Relaxed structures: amorphous Ge50Si20S30

A learned potential made each cell by melting and quenching, and DFT then relaxed it at 0 K.

A cell of the glass, with its volume free (50 Ge, 30 S and 20 Si atoms), relaxed in r2SCAN+rVV10:
100
Lattice="13.224 0 0 0 13.224 0 0 0 13.224" pbc="T T T"
Ge 7.478 13.077 0.081
S 13.061 11.871 0.212
Ge 6.408 2.006 0.328
S 8.25 3.345 0.312
Ge 4.387 5.361 0.886
S 11.45 6.691 0.9
Si 6.594 8.676 1.058
Si 6.579 6.328 1.228
Si 11.42 11.16 1.298
Si 2.566 1.732 1.422
Ge 4.574 2.98 1.562
Ge 8.655 9.749 1.61
S 12.697 3.368 1.74
S 2.916 12.869 1.852
S 10.434 12.862 2.146
Ge 8.273 12.086 2.214
Si 11.698 5.165 2.303
S 2.398 8.094 2.364
S 5.455 9.917 2.482
Si 3.241 6.173 2.803
S 12.051 9.809 2.86
Si 1.081 2.73 3.018
S 9.743 4.455 3.082
Ge 7.693 5.883 3.342
Si 4.032 8.774 3.589
Ge 9.98 9.542 3.696
Si 2.258 13.047 3.89
Ge 4.427 3.123 3.992
S 12.371 6.218 3.996
S 0.471 0.995 4.147
Ge 2.346 4.433 4.168
S 4.785 6.863 4.227
S 8.034 2.449 4.637
Ge 8.335 11.263 4.603
S 5.735 12.968 4.595
Ge 6.516 4.148 4.722
Ge 8.574 7.796 4.711
S 1.525 11.26 4.822
Si 4.001 0.929 4.929
Si 10.851 4.973 4.944
Si 2.906 9.689 5.41
S 11.733 3.139 5.466
Ge 6.82 9.434 5.524
Ge 1.079 8.011 5.652
Si 7.083 0.942 5.799
Ge 1.787 5.635 6.252
S 8.641 12.797 6.288
Ge 9.72 6.487 6.385
Ge 13.215 3.91 7.034
Ge 5.95 4.568 7.071
Ge 3.701 1.065 7.263
S 11.733 12.14 7.302
Ge 5.854 2.164 7.543
Ge 3.673 10.065 7.611
Ge 1.323 1.762 7.677
Ge 3.873 5.817 7.71
S 7.917 9.613 7.693
Ge 0.232 8.394 7.849
Ge 7.917 5.731 7.869
Ge 11.19 7.411 8.219
S 10.191 1.787 8.353
Ge 4.537 12.209 8.443
Ge 0.446 12.652 8.419
Ge 4.662 8.029 8.61
Ge 11.642 4.995 8.726
Si 7.084 7.858 8.664
Ge 1.489 10.358 8.813
Si 10.884 13.133 8.976
Ge 9.971 9.502 9.222
Ge 9.278 4.659 9.571
S 1.215 6.698 9.583
Ge 6.801 12.373 9.619
Ge 6.806 1.581 9.656
Ge 1.879 2.822 9.79
Ge 2.952 5.1 9.928
S 9.304 12.155 10.155
Ge 9.037 2.307 10.291
S 12.521 13.222 10.339
Ge 12.881 3.769 10.419
Ge 8.201 8.417 10.714
Ge 3.802 12.383 10.863
Ge 4.077 8.414 11.04
S 6.043 4.76 11.094
Ge 2.37 10.326 11.164
Si 3.182 1.526 11.306
S 12.556 8.936 11.322
Ge 5.43 2.522 11.396
Ge 9.155 6.281 11.384
Si 0.035 6.972 11.382
Ge 6.01 11.722 11.879
Ge 9.705 0.444 12.016
Ge 6.208 9.264 12.004
Si 11.335 5.817 12.143
Si 3.363 6.256 12.057
S 11.515 3.652 12.177
Si 7.53 5.156 12.663
S 1.63 1.871 12.752
S 1.383 6.381 12.946
Ge 0.79 9.769 13.115
S 10.112 10.094 13.174

A cell of the glass, with its volume free (50 Ge, 30 S and 20 Si atoms), relaxed in r2SCAN+rVV10:
100
Lattice="13.1591 0 0 0 13.1591 0 0 0 13.1591" pbc="T T T"
S 9.826 12.227 0.131
Ge 0.745 4.176 0.172
Ge 11.382 0.747 0.312
Si 9.703 9.167 0.593
Ge 3.939 6.197 0.714
S 7.202 4.627 0.837
Si 11.258 6.553 0.77
Ge 3.423 0.777 0.989
Ge 11.615 4.21 1.033
Si 1.805 12.215 1.189
S 9.285 7.146 1.33
Ge 6.286 11.127 1.341
Si 8.463 3.152 1.729
Ge 1.748 5.747 1.733
Ge 7.085 1.272 1.991
Si 4.711 9.586 2.093
Ge 12.908 13.054 2.056
Ge 13.038 7.277 2.283
Ge 8.119 12.195 2.639
Ge 5.29 5.586 2.718
Ge 9.993 10.374 2.681
Ge 2.615 10.542 2.73
Si 4.718 1.381 2.918
S 0.651 1.649 3.135
Ge 0.566 9.35 3.32
Ge 11.374 4.403 3.537
Ge 12.111 11.275 3.496
Ge 3.996 3.659 3.624
S 1.897 4.501 3.617
S 9.029 4.043 3.686
S 10.549 1.097 3.88
Si 5.596 8.623 4.03
Ge 7.225 5.463 4.253
Ge 11.716 6.68 4.293
Si 12.216 2.304 4.429
S 4.355 6.943 4.42
Ge 10.036 8.552 4.41
S 4.551 13.089 4.504
Ge 7.753 7.783 4.769
Ge 3.074 11.379 4.995
S 8.368 12.207 4.983
S 6.715 1.881 5.067
S 1.207 8.629 5.472
Ge 9.123 1.241 5.799
Si 6.291 3.842 5.804
Ge 5.137 10.181 5.82
S 4.183 3.861 5.892
Ge 12.18 11.602 5.912
Si 13.036 7.098 6.261
Ge 10.768 9.684 6.499
Si 1.314 11.899 6.586
S 1.699 0.858 6.677
Ge 6.826 11.833 6.682
Ge 12.792 1.804 6.796
S 1.297 5.522 6.824
Ge 5.563 0.928 7.06
Ge 7.426 8.175 7.188
Ge 11.04 0.107 7.28
S 5.207 8.625 7.537
Ge 8.616 10.28 7.545
S 9.135 4.741 7.668
Si 7.204 3.778 7.913
Ge 2.989 7.035 8.093
Ge 12.1 8.324 8.136
Ge 0.341 3.88 8.198
S 1.854 11.098 8.508
Si 8.011 6.326 8.591
S 7.149 1.865 8.702
S 6.179 5.33 9.012
S 2.52 3.434 9.084
Ge 1.381 8.897 9.119
Ge 11.066 12.219 9.541
S 3.811 0.475 9.823
S 12.266 4.883 9.777
Ge 9.506 10.337 9.769
S 6.01 11.171 9.753
Si 10.494 8.173 9.954
S 0.314 1.312 10.15
Ge 2.985 5.463 10.245
S 9.892 0.88 10.345
S 8.928 6.787 10.453
Si 2.303 1.779 10.607
Si 4.397 11.892 10.995
Si 7.715 11.138 11.068
Ge 0.725 5.554 11.265
Ge 2.878 9.959 11.262
Ge 12.563 12.847 11.466
S 0.543 7.82 11.7
Si 8.562 0.008 11.782
Ge 6.86 3.674 11.839
Ge 11.437 8.069 12.147
Ge 4.364 4.425 12.162
S 6.309 8.092 12.26
S 1.171 11.289 12.469
Si 6.868 1.324 12.717
Ge 2.673 2.701 12.769
Si 7.507 9.753 12.918
Ge 10.001 2.839 12.982
Ge 5.237 12.793 12.994
Ge 4.247 8.526 13.14

A cell of the glass, with its volume free (50 Ge, 30 S and 20 Si atoms), relaxed in r2SCAN+rVV10:
100
Lattice="13.1091 0 0 0 13.1091 0 0 0 13.1091" pbc="T T T"
Ge 7.641 6.118 0.019
Ge 10.076 5.497 0.128
Ge 3.611 6.059 0.184
Ge 1.438 8.734 0.153
Ge 4.765 10.561 0.167
Ge 11.786 11.301 0.297
Ge 9.702 3.09 0.452
S 0.421 4.798 0.76
Ge 5.262 1.168 1.01
Si 2.851 1.225 1.076
Ge 11.651 1.767 1.176
Si 11.206 7.309 1.238
Ge 0.746 10.638 1.571
Ge 2.867 11.898 1.554
Ge 0.469 6.963 1.664
Si 10.494 12.779 1.692
Si 7.008 8.701 1.76
Ge 5.967 3.311 1.951
S 6.415 12.612 2.119
S 7.035 6.589 2.249
S 5.135 9.428 2.234
Ge 8.252 2.668 2.314
Ge 2.336 5.294 2.295
Si 8.344 0.285 2.644
S 8.613 9.742 2.658
Ge 2.138 2.759 2.843
Ge 12.785 2.658 3.174
Ge 10.15 8.132 3.167
S 11.506 11.995 3.425
Ge 11.507 4.774 3.473
Ge 8.817 6.239 3.929
Ge 0.512 10.066 4.035
Ge 3.502 11.908 4.065
Ge 9.278 3.804 4.194
S 4.573 5.98 4.215
Ge 5.287 3.785 4.353
S 2.167 8.518 4.495
S 8.386 12.767 4.713
Ge 5.121 0.502 4.763
Ge 3.432 2.3 4.914
Si 11.604 9.016 4.913
Ge 0.041 1.216 5.116
Ge 1.301 12.213 5.128
Si 10.415 12.299 5.201
Si 3.646 9.84 5.294
S 5.618 8.954 5.531
S 1.232 4.883 5.665
Si 12.268 5.416 5.657
Ge 7.375 3.503 5.807
S 8.557 7.16 5.941
Si 5.144 6.924 6.049
S 10.564 10.408 6.245
S 11.278 0.8 6.298
S 12.216 7.499 6.307
Ge 1.479 2.757 6.521
Ge 7.101 5.726 6.835
S 11.186 4.304 7.162
Ge 5.318 0.47 7.268
S 3.477 6.899 7.35
S 3.216 10.289 7.389
Si 1.838 11.932 7.463
Si 7.24 1.908 7.739
S 8.843 0.419 7.936
Ge 12.851 3.404 8.392
S 6.012 11.632 8.405
Ge 3.283 0.442 8.65
S 0.802 5.545 8.815
Si 7.659 5.581 9.141
S 0.008 9.198 9.125
Si 7.923 12.085 9.248
Si 0.445 11.258 9.259
Si 4.159 6.728 9.366
S 8.804 10.119 9.436
S 9.554 6.508 9.519
S 11.799 12.45 9.62
Ge 7.435 3.281 9.767
Ge 2.793 4.834 9.846
Ge 3.152 2.458 10.001
S 6.176 6.883 10.061
Ge 4.328 11.928 10.339
S 3.311 8.415 10.362
Ge 11.427 2.872 10.457
Ge 10.873 5.254 10.944
Ge 0.065 6.041 10.938
Ge 5.382 2.97 11.059
S 1.49 11.68 11.132
Ge 9.15 2.207 11.232
Ge 7.886 0.076 11.342
Ge 13.082 8.458 11.258
Si 12.676 12.598 11.577
Ge 8.986 9.756 11.655
Ge 5.563 0.627 11.757
Si 1.875 4.824 12.131
Ge 12.883 1.786 12.152
Si 2.107 2.414 12.199
Si 3.689 8.4 12.531
Ge 11.145 9.041 12.612
S 7.105 8.408 12.668
S 8.404 11.567 12.799
Ge 5.585 4.625 12.978

A cell of the glass, with its volume free (50 Ge, 30 S and 20 Si atoms), relaxed in r2SCAN+rVV10:
100
Lattice="13.2706 0 0 0 13.2706 0 0 0 13.2706" pbc="T T T"
Ge 11.35 11.268 0.103
S 0.066 8.326 0.311
Ge 12.259 4.168 0.397
Ge 12.832 1.76 0.485
Ge 9.954 3.376 0.908
Si 11.435 9.014 0.918
Ge 7.308 12.251 1.002
S 3.235 2.437 1.271
Ge 9.747 12.421 1.544
S 6.178 4.216 1.563
Ge 4.028 10.757 1.796
Ge 10.842 1.288 1.884
S 0.634 4.651 1.938
Si 1.211 2.585 1.967
Ge 4.416 8.271 2.036
S 6.709 8.238 2.126
Si 8.154 4.006 2.348
Ge 0.002 12.992 2.746
Si 5.841 11.933 2.937
S 1.375 9.087 3.049
Ge 1.947 11.327 2.997
S 11.066 9.009 3.123
S 8.155 2.181 3.501
S 5.027 0.574 3.646
S 8.565 5.609 3.65
Ge 10.233 11.174 3.699
S 1.161 1.464 3.786
Ge 6.72 6.962 3.973
Si 10.254 2.128 4.059
S 11.395 3.922 4.241
Si 13.04 8.681 4.333
Ge 4.146 7.362 4.383
S 12.939 6.604 4.561
S 12.09 11.971 4.848
Ge 6.394 10.827 5.049
Ge 2.926 11.431 5.18
Si 4.408 9.53 5.45
Ge 8.746 10.361 5.515
Si 4.432 13.201 5.65
Ge 8.293 7.937 5.724
S 6.378 3.395 5.799
S 3.013 4.195 5.944
Ge 12.253 3.243 6.267
Ge 10.404 1.578 6.426
Ge 3.347 6.418 6.634
Ge 0.817 6.825 6.587
Ge 0.109 9.228 6.646
S 6.178 12.46 6.631
Si 11.366 12.715 6.824
Si 4.632 3.422 7.059
Ge 1.154 2.14 7.209
Si 2.028 10.574 7.169
Ge 10.437 6.982 7.284
Ge 3.558 1.321 7.423
S 6.789 7.968 7.491
S 3.769 9.344 7.525
Si 7.38 4.055 7.564
Ge 12.305 5.365 7.56
Ge 9.719 11.1 7.606
Si 8 6.308 7.879
Ge 11.275 9.217 7.863
Ge 13.157 0.164 8.226
Ge 8.91 2.295 8.267
S 5.594 4.379 8.744
Si 1.63 11.97 8.956
Ge 7.211 0.798 9.409
Ge 1.227 3.351 9.36
S 9.402 6.61 9.383
Si 3.368 0.17 9.625
S 2.57 5.177 9.706
Ge 8.402 11.839 9.667
Ge 12.303 4.305 9.759
Ge 10.587 2.581 10.062
Ge 11.732 9.617 10.199
Ge 11.759 0.391 10.267
S 1.859 8.562 10.397
S 5.316 9.146 10.355
Ge 0.681 10.486 10.547
Ge 2.06 1.718 10.951
Ge 10.48 11.588 11.029
Ge 6.462 10.945 11.069
Ge 4.808 12.77 11.512
S 8.036 4.704 11.577
Si 3.555 9.134 11.574
S 5.023 3.274 11.717
S 8.024 1.106 11.761
Ge 12.926 5.493 11.751
Ge 11.942 7.727 11.819
Si 0.237 0.54 11.889
Si 9.153 2.925 11.952
Ge 2.156 5.398 11.983
S 5.816 6.686 12.264
Si 3.048 3.197 12.549
Si 6.242 4.71 12.744
Ge 0.672 11.612 12.721
Ge 3.252 11.237 12.78
Ge 3.741 7.205 13.028
S 7.303 10.309 13.077
Ge 6.058 0.995 13.236
S 10.105 7.671 13.236

A cell of the glass, with its volume free (50 Ge, 30 S and 20 Si atoms), relaxed in r2SCAN+rVV10:
100
Lattice="13.1127 0 0 0 13.1127 0 0 0 13.1127" pbc="T T T"
S 5.689 7.417 0.104
Si 9.616 10.998 0.096
Ge 10.815 4.174 0.194
S 11.198 9.607 0.201
Ge 2.538 9.757 0.184
Ge 0.38 13.027 0.261
Ge 3.09 5.322 0.406
Si 7.6 8.311 0.423
Ge 12.621 5.712 0.548
Ge 1.095 3.779 0.715
Ge 8.777 5.154 0.93
Ge 7.979 1.28 0.95
Si 5.203 4.213 1.045
Ge 10.425 2.137 1.449
Ge 2.579 7.645 1.505
Si 12.756 1.773 1.576
Si 1.263 11.287 1.61
S 4.69 2.205 1.809
S 9.54 11.761 2.074
Si 0.304 7.156 2.364
S 8.031 8.407 2.53
S 2.971 12.139 2.578
S 5.805 5.438 2.735
Ge 2.79 3.01 2.893
Si 8.114 10.475 3.034
Ge 6.953 1.923 3.165
S 9.095 5.27 3.238
S 6.216 11.363 3.237
S 11.904 8.575 3.339
Ge 10.291 3.342 3.55
Ge 13.048 10.673 3.597
S 0.04 1.127 3.652
Ge 2.289 0.761 3.855
Si 2.876 7.742 3.94
S 1.279 6.253 4.069
Si 6.23 3.919 4.237
S 12.305 4.186 4.222
S 9.255 10.465 4.85
Ge 11.706 12.751 4.818
Ge 3.939 3.886 4.922
Ge 5.2 9.993 4.91
Ge 1.778 9.7 4.979
Ge 7.488 0.789 5.32
Ge 9.828 1.582 5.288
Ge 4.199 6.378 5.502
S 6.438 7.018 5.685
Ge 11.585 7.819 5.675
Si 11.62 5.421 5.808
Si 7.239 5.035 6.045
S 3.289 11.102 5.997
Si 8.053 11.71 6.107
Ge 2.34 0.166 6.254
Ge 9.293 8.247 6.662
Ge 3.292 2.515 6.842
Ge 9.54 4.723 6.849
Ge 0.423 8.852 6.789
S 6.464 10.55 6.91
Ge 13.051 12.85 6.966
Ge 10.138 2.421 7.593
S 3.558 6.972 7.632
Ge 6.854 1.144 7.684
Ge 13.075 5.295 7.75
S 9.434 12.023 7.709
S 6.063 4.79 7.957
Si 1.464 7.133 8.03
Ge 12.556 10.679 8.036
Ge 1.349 3.326 8.06
Si 10.211 10.01 8.099
Ge 12.515 1.815 8.191
Si 5.237 2.745 8.224
Ge 5.247 12.386 8.177
Ge 9.552 6.544 8.562
Ge 8.697 1.262 9.349
Ge 11.485 5.51 9.704
S 3.144 10.956 9.7
Ge 7.563 5.597 9.851
S 5.837 8.835 9.963
S 9.617 9.322 10.105
Ge 2.621 3.676 10.193
S 6.262 12.1 10.242
S 4.617 2.543 10.251
Si 1.576 7.427 10.359
Ge 12.853 10.784 10.418
Ge 12.25 1.817 10.632
Ge 8.075 3.353 10.731
Si 4.901 10.588 10.827
Ge 10.57 3.595 10.967
Ge 5.596 6.859 10.966
Ge 1.804 9.704 10.981
Ge 3.254 5.898 11.115
Si 11.435 9.084 11.217
Ge 12.571 6.92 11.394
Si 12.022 12.727 11.539
Si 1.217 2.496 11.743
S 9.895 12.598 11.841
S 2.191 0.636 12.182
S 9.006 6.998 12.662
S 7.683 10.267 12.708
S 4.544 10.75 12.949
Ge 7.265 3.533 13.08

A cell of the glass, with its volume free (50 Ge, 30 S and 20 Si atoms), relaxed in r2SCAN+rVV10:
100
Lattice="13.0979 0 0 0 13.0979 0 0 0 13.0979" pbc="T T T"
S 9.789 6.811 0.12
Ge 7.052 9.214 0.1
Ge 5.035 7.891 0.387
Ge 3.393 1.266 0.536
Ge 1.241 8.317 0.466
Ge 3.752 11.947 0.621
Ge 1.831 4.497 0.706
Si 6.139 11.42 0.666
Ge 1.113 2.152 0.763
Si 6.783 3.094 1.121
S 6.967 5.194 1.105
Si 11.533 6.053 1.292
Si 9.04 8.532 1.325
S 10.689 9.838 1.498
S 0.399 11.811 1.497
S 10.786 0.652 1.698
Ge 4.651 2.68 2.039
S 11.136 4.187 2.26
S 8.297 2.384 2.414
Ge 4.075 7.205 2.509
Ge 3.291 4.815 2.629
Ge 2.441 11.139 2.581
Si 12.637 0.253 2.689
Ge 2.09 8.663 2.86
Si 6.348 11.91 2.939
S 0.78 1.893 3.044
S 11.85 7.214 3.061
S 8.076 8.061 3.148
S 8.478 11.746 3.227
Ge 5.369 0.98 3.648
Si 11.305 5.389 4.026
S 5.197 10.381 4.07
Ge 7.433 2.016 4.524
S 5.796 4.815 4.639
Ge 5.268 7.077 4.707
S 12.461 12.395 4.656
Ge 1.946 12.251 4.84
Si 8.536 13.008 4.943
Si 9.133 7.638 4.983
Ge 3.598 4.034 5.069
S 9.467 5.523 5.119
Ge 1.408 8.115 5.301
S 10.764 2.415 5.418
Ge 3.959 0.5 5.536
S 12.866 5.023 5.461
S 10.783 8.854 5.451
Si 5.025 11.487 5.956
Ge 10.733 0.264 6.068
S 7.503 7.865 6.348
Si 1.673 10.333 6.268
Si 3.513 7.273 6.373
Ge 7.004 3.725 6.453
Ge 7.303 11.918 6.578
Si 12.183 3.378 6.65
S 0.92 2.277 6.854
S 3.003 5.289 6.95
Ge 4.958 1.926 7.347
Ge 8.141 9.806 7.474
Ge 3.558 10.607 7.693
Ge 10.599 9.246 7.751
Ge 12.975 10.34 7.833
Ge 6.682 0.38 8.301
Ge 4.326 8.437 8.392
S 11.273 4.017 8.493
Si 11.197 0.245 8.616
S 8.361 1.948 8.616
Si 1.251 1.432 8.787
S 0.136 12.582 8.882
S 5.931 4.629 9.225
Ge 11.585 7.264 9.206
Ge 6.485 9.546 9.222
Ge 3.552 1.326 9.322
S 9.922 11.898 9.524
Ge 0.427 8.799 9.707
Si 11.45 2.319 9.815
Ge 3.689 12.003 9.755
Ge 2.094 5.251 9.893
Si 7.487 3.326 10.047
Ge 2.674 7.665 10.01
Ge 6.118 11.838 10.067
S 0.384 2.342 10.513
S 8.858 4.854 10.612
Ge 6.963 6.062 10.751
Ge 7.725 8.425 10.943
S 13.037 5.601 11.072
Ge 10.185 8.211 11.086
Ge 4.198 2.196 11.556
S 10.473 2.538 11.723
Ge 2.675 10.936 11.768
Ge 9.65 12.214 11.831
Ge 3.424 4.488 11.908
Ge 0.308 9.971 11.908
Ge 6.658 2.107 11.964
Ge 7.197 12.765 12.081
Si 3.204 8.614 12.151
Ge 0.526 0.211 12.344
Ge 10.935 10.193 12.363
Ge 5.453 5.702 12.606
Si 11.233 0.689 12.664
Si 0.336 6.157 13.069
